Relaxed point defects in NaSr3SiS3 (I-43m)

Each is one defect in a periodic cell, named by the atoms that it adds and removes. Nearby atoms may have rearranged, and its site needn't be the most stable one. Unless it was free, the lattice is the bulk crystal's, which may come from another functional.

One S vacancy (Na8S23Si8Sr24), relaxed in r2SCAN:
63
Lattice="0 0 -11.9881 0 11.9881 0 11.9881 11.9881 -11.9881" pbc="T T T"
S 10.418 16.58 -22.399
Na 10.149 13.824 -22.135
Na 7.835 7.835 -19.816
S 7.574 10.584 -19.536
Sr 10.56 10.56 -19.512
S 10.584 19.562 -19.536
S 10.414 13.55 -19.373
Sr 10.455 16.55 -19.414
Si 6.845 17.119 -18.83
Si 6.838 6.838 -17.107
Sr 4.575 13.533 -16.553
Sr 7.384 10.433 -16.548
Sr 10.433 19.372 -16.548
S 7.585 13.367 -16.414
Sr 10.575 13.44 -16.437
S 10.591 16.405 -16.41
Na 7.835 16.126 -16.134
Na 10.148 10.148 -13.955
Na 1.853 1.853 -13.827
S 1.575 4.601 -13.56
S 7.384 10.421 -13.555
S 4.601 13.563 -13.56
S 10.421 19.372 -13.555
Sr 4.571 4.571 -13.523
Sr 7.43 7.43 -13.53
S 4.422 7.57 -13.391
Sr 4.454 10.565 -13.408
Sr 7.539 13.408 -13.415
S 7.57 16.41 -13.391
Sr 10.565 16.442 -13.408
Si 11.128 12.839 -12.876
Si 11.12 11.12 -11.168
Si 0.85 0.85 -11.144
S 4.424 4.424 -10.587
Sr 1.429 4.463 -10.561
S 7.564 7.564 -10.583
Sr 7.533 10.556 -10.565
Sr 4.463 13.417 -10.561
Sr 10.556 19.521 -10.565
Sr 4.565 7.423 -10.458
Sr 7.423 16.553 -10.458
S 1.568 7.4 -10.414
S 4.592 10.418 -10.411
S 7.4 13.556 -10.414
Na 1.836 10.149 -10.147
Na 4.145 4.145 -7.842
S 1.398 4.423 -7.565
S 4.423 13.386 -7.565
Sr 1.428 1.428 -7.52
Sr 1.532 7.422 -7.421
S 1.562 10.414 -7.385
Sr 4.562 10.455 -7.426
Sr 7.422 13.52 -7.421
Si 5.131 6.845 -6.842
Si 5.122 5.122 -5.135
S 1.582 1.582 -4.588
Sr 1.544 4.575 -4.565
S 1.379 7.585 -4.426
Sr 1.452 10.575 -4.449
S 4.417 10.591 -4.422
Na 4.138 7.835 -4.146
Sr 1.42 7.539 -1.427
Si 0.851 11.128 -0.888
